Relaxed structures: R3m BaTiO3(11-20) on Fm-3m CaF2(110)

1 cell of BaTiO3(11-20) on 1 of CaF2(110), with [1-10-1] along [1-10]; the film is strained by −4.0% and −4.3% in the plane and +2.6% along its normal. The learned potential PET-MAD placed the film on the substrate, for up to three pairs of terminations. DFT then relaxed up to 6 Å on each side of the interface, with the rest of the substrate held and the rest of the film rigid, and the same atoms of each slab alone.

The strained slab of R3m BaTiO3(11-20) alone (7 Ba, 21 O and 7 Ti atoms), relaxed in r2SCAN+rVV10:
35
Lattice="3.8374 0 0 0 5.4269 0 0 0 33.6" pbc="T T F"
O 0.009 4.407 6.894
Ba 1.927 3.079 7.945
O 1.928 0.527 8.056
Ti 0.009 0.169 8.181
O 0.009 1.804 9.532
O 0.009 4.466 9.591
Ba 1.927 0.349 11.023
Ti 0.007 2.979 10.991
O 1.928 3.114 10.999
O 0.01 1.738 12.413
O 0.01 4.459 12.484
Ti 3.833 0.275 13.897
O 1.934 0.398 13.901
Ba 1.924 3.051 13.899
O 0.008 4.477 15.332
O 0.01 1.763 15.37
Ba 1.924 0.338 16.798
Ti 3.833 2.989 16.797
O 1.934 3.111 16.8
O 0.008 1.764 18.232
O 0.01 4.476 18.269
Ti 3.833 0.275 19.696
O 1.934 0.398 19.7
Ba 1.924 3.051 19.698
O 0.008 4.477 21.131
O 0.01 1.763 21.169
Ba 1.926 0.352 22.561
Ti 0.005 2.98 22.613
O 1.928 3.123 22.601
O 0.009 4.468 24.017
O 0.008 1.807 24.059
Ti 0.008 0.175 25.415
O 1.928 0.537 25.548
Ba 1.927 3.086 25.667
O 0.009 4.423 26.716
